Relaxed structures: P4/mmm MnPt(110) on P6/mmm YCu5(10-10)

4 cells of MnPt(110) on 3 of YCu5(10-10), with [1-10] along [0001]; the film is strained by +2.7% and +0.4% in the plane and −1.7% along its normal. The learned potential PET-MAD placed the film on the substrate, for up to three pairs of terminations. DFT then relaxed up to 6 Å on each side of the interface, with the rest of the substrate held and the rest of the film rigid, and the same atoms of each slab alone.

The interface (45 Cu, 24 Mn, 24 Pt and 9 Y atoms), relaxed in r2SCAN+rVV10:
102
Lattice="4.0101 0 0 0 14.9846 0 0 0 35.84" pbc="T T F"
Cu 2.001 -0.001 6.532
Y 4.008 2.497 6.547
Cu 2.001 4.994 6.532
Y 4.008 7.491 6.547
Cu 2.001 9.989 6.532
Y 4.008 12.486 6.547
Cu 4.006 0 7.92
Cu 4.006 4.995 7.92
Cu 4.006 9.99 7.92
Cu 2.002 1.255 8.62
Cu 2.003 3.736 8.62
Cu 2.002 6.25 8.62
Cu 2.003 8.731 8.62
Cu 2.002 11.245 8.62
Cu 2.003 13.726 8.62
Cu 4.008 2.498 9.346
Cu 4.008 7.493 9.346
Cu 4.008 12.488 9.346
Y 0.001 0.003 10.774
Cu 2.004 2.496 10.774
Y 0.001 4.998 10.774
Cu 2.004 7.491 10.774
Y 0.001 9.992 10.774
Cu 2.004 12.486 10.774
Cu 0 2.497 12.19
Cu 0 7.492 12.19
Cu 0 12.487 12.19
Cu 2.005 1.249 12.911
Cu 2.005 3.746 12.911
Cu 2.005 6.244 12.911
Cu 2.005 8.741 12.911
Cu 2.005 11.238 12.911
Cu 2.005 13.736 12.911
Cu 0 4.932 13.64
Cu 0 10.052 13.64
Cu 0 -0.001 13.658
Cu 2.004 5.182 14.994
Y 4.01 7.493 14.986
Cu 2.004 9.803 14.994
Y 4.009 2.36 15.159
Y 4.009 12.622 15.159
Cu 2.004 -0.001 15.377
Cu 4.008 5.168 16.459
Cu 4.008 9.816 16.461
Cu 2.003 3.761 16.791
Cu 2.003 11.22 16.794
Cu 4.008 -0.001 17.322
Cu 2.003 6.113 17.447
Cu 2.003 8.862 17.44
Cu 2.003 1.51 17.541
Cu 2.003 13.473 17.541
Cu 4.008 7.49 17.765
Cu 4.008 3.268 17.878
Cu 4.008 11.719 17.877
Pt 4.006 5.536 19.381
Pt 4.006 9.449 19.378
Mn 2.002 3.642 19.457
Mn 2.002 7.493 19.544
Mn 2.002 11.344 19.458
Mn 2 0 19.572
Pt 4.006 1.631 19.609
Pt 4.006 13.354 19.61
Mn 4.006 3.72 21.404
Pt 2.001 5.583 21.408
Mn 4.006 7.493 21.367
Pt 2.001 9.403 21.407
Mn 4.006 11.265 21.403
Pt 2.001 1.879 21.533
Pt 2.001 13.106 21.534
Mn 4.006 0.001 21.628
Mn 2.001 3.77 23.433
Pt 4.006 5.631 23.4
Mn 2.001 7.493 23.386
Pt 4.006 9.355 23.4
Mn 2.001 11.215 23.433
Mn 2.001 0 23.479
Pt 4.006 1.906 23.47
Pt 4.006 13.08 23.47
Mn 4.006 0.001 25.404
Pt 2.001 1.874 25.404
Mn 4.006 3.747 25.404
Pt 2.001 5.62 25.404
Mn 4.006 7.493 25.404
Pt 2.001 9.366 25.404
Mn 4.006 11.239 25.404
Pt 2.001 13.112 25.404
Mn 2.001 0.001 27.369
Pt 4.006 1.874 27.369
Mn 2.001 3.747 27.369
Pt 4.006 5.62 27.369
Mn 2.001 7.493 27.369
Pt 4.006 9.366 27.369
Mn 2.001 11.239 27.369
Pt 4.006 13.112 27.369
Mn 4.006 0.001 29.334
Pt 2.001 1.874 29.334
Mn 4.006 3.747 29.334
Pt 2.001 5.62 29.334
Mn 4.006 7.493 29.334
Pt 2.001 9.366 29.334
Mn 4.006 11.239 29.334
Pt 2.001 13.112 29.334

The strained slab of P4/mmm MnPt(110) alone (24 Mn and 24 Pt atoms), relaxed in r2SCAN+rVV10:
48
Lattice="4.0101 0 0 0 14.9846 0 0 0 23.04" pbc="T T F"
Mn 2.004 0 6.535
Mn 2.004 3.746 6.535
Mn 2.004 7.492 6.535
Mn 2.004 11.238 6.535
Pt 4.007 1.873 6.694
Pt 4.007 5.619 6.694
Pt 4.007 9.365 6.694
Pt 4.007 13.111 6.694
Mn 4.007 0 8.555
Pt 2.002 1.873 8.565
Mn 4.007 3.746 8.555
Pt 2.002 5.62 8.565
Mn 4.007 7.492 8.555
Pt 2.002 9.366 8.565
Mn 4.007 11.239 8.555
Pt 2.002 13.112 8.565
Mn 2.002 0 10.529
Pt 4.007 1.873 10.532
Mn 2.002 3.746 10.529
Pt 4.007 5.619 10.532
Mn 2.002 7.492 10.529
Pt 4.007 9.365 10.532
Mn 2.002 11.238 10.529
Pt 4.007 13.111 10.532
Mn 4.008 0 12.502
Pt 2.002 1.873 12.502
Mn 4.008 3.746 12.502
Pt 2.002 5.619 12.502
Mn 4.008 7.492 12.502
Pt 2.002 9.365 12.502
Mn 4.008 11.238 12.502
Pt 2.002 13.111 12.502
Mn 2.002 0 14.467
Pt 4.008 1.873 14.467
Mn 2.002 3.746 14.467
Pt 4.008 5.619 14.467
Mn 2.002 7.492 14.467
Pt 4.008 9.365 14.467
Mn 2.002 11.238 14.467
Pt 4.008 13.111 14.467
Mn 4.008 0 16.432
Pt 2.002 1.873 16.432
Mn 4.008 3.746 16.432
Pt 2.002 5.619 16.432
Mn 4.008 7.492 16.432
Pt 2.002 9.365 16.432
Mn 4.008 11.238 16.432
Pt 2.002 13.111 16.432

The interface (45 Cu, 24 Mn, 24 Pt and 9 Y atoms), relaxed in r2SCAN+rVV10:
102
Lattice="4.0101 0 0 0 14.9846 0 0 0 38.4" pbc="T T F"
Cu 4.005 0 7.49
Cu 4.005 4.995 7.49
Cu 4.005 9.989 7.49
Cu 2.001 1.204 8.18
Cu 2.001 3.793 8.18
Cu 2.001 6.199 8.18
Cu 2.001 8.787 8.18
Cu 2.001 11.194 8.18
Cu 2.001 13.782 8.18
Cu 4.006 2.498 8.666
Cu 4.006 7.493 8.666
Cu 4.006 12.488 8.666
Y 4.003 0.002 10.21
Cu 2.003 2.499 10.241
Y 4.003 4.997 10.21
Cu 2.003 7.494 10.241
Y 4.003 9.992 10.21
Cu 2.003 12.489 10.241
Cu 0 2.498 11.68
Cu 0 7.493 11.68
Cu 0 12.488 11.68
Cu 2.005 1.249 12.373
Cu 2.005 3.746 12.373
Cu 2.005 6.244 12.373
Cu 2.005 8.741 12.373
Cu 2.005 11.238 12.373
Cu 2.005 13.736 12.373
Cu 0 0 13.094
Cu 0 4.995 13.094
Cu 0 9.99 13.094
Y 0.007 2.494 14.454
Cu 2.005 5.117 14.492
Cu 2.004 9.986 14.546
Cu 2.005 14.862 14.495
Y 0.002 7.457 14.612
Y 0.002 12.52 14.61
Cu 4.008 9.987 15.894
Cu 0 4.991 16.241
Cu 2.008 1.337 16.299
Cu 2.008 3.649 16.289
Cu 0.001 14.977 16.251
Cu 2.004 6.338 16.605
Cu 2.005 13.623 16.599
Cu 2.001 8.733 16.771
Cu 2.002 11.229 16.772
Cu 0.001 2.495 17.257
Cu 4.006 12.724 17.649
Cu 4.006 7.228 17.652
Y 4 9.972 18.711
Y 1.974 0.369 18.847
Y 1.974 4.582 18.845
Cu 1.995 7.731 19.104
Cu 1.995 12.21 19.106
Cu 3.979 2.473 19.585
Pt 1.984 9.966 20.907
Mn 3.986 7.964 20.977
Mn 3.987 11.967 20.981
Mn 3.981 0.555 21.227
Pt 1.975 2.472 21.157
Mn 3.982 4.39 21.225
Pt 1.978 6.169 21.173
Pt 1.978 13.763 21.175
Mn 1.978 8.154 22.99
Pt 3.985 9.965 22.996
Mn 1.978 11.776 22.991
Mn 1.976 0.599 23.113
Pt 3.981 2.473 23.128
Mn 1.976 4.347 23.112
Pt 3.982 6.265 23.116
Pt 3.982 13.665 23.117
Pt 1.976 6.246 25.049
Mn 3.982 8.123 25.024
Pt 1.977 9.964 25.018
Mn 3.982 11.806 25.024
Pt 1.976 13.684 25.05
Mn 3.981 0.583 25.054
Pt 1.976 2.473 25.066
Mn 3.981 4.362 25.054
Mn 1.977 0.599 27.011
Pt 3.982 2.472 27.011
Mn 1.977 4.345 27.011
Pt 3.982 6.218 27.011
Mn 1.977 8.091 27.011
Pt 3.982 9.965 27.011
Mn 1.977 11.838 27.011
Pt 3.982 13.711 27.011
Mn 3.982 0.599 28.976
Pt 1.977 2.472 28.976
Mn 3.982 4.345 28.976
Pt 1.977 6.218 28.976
Mn 3.982 8.091 28.976
Pt 1.977 9.965 28.976
Mn 3.982 11.838 28.976
Pt 1.977 13.711 28.976
Mn 1.977 0.599 30.941
Pt 3.982 2.472 30.941
Mn 1.977 4.345 30.941
Pt 3.982 6.218 30.941
Mn 1.977 8.091 30.941
Pt 3.982 9.965 30.941
Mn 1.977 11.838 30.941
Pt 3.982 13.711 30.941
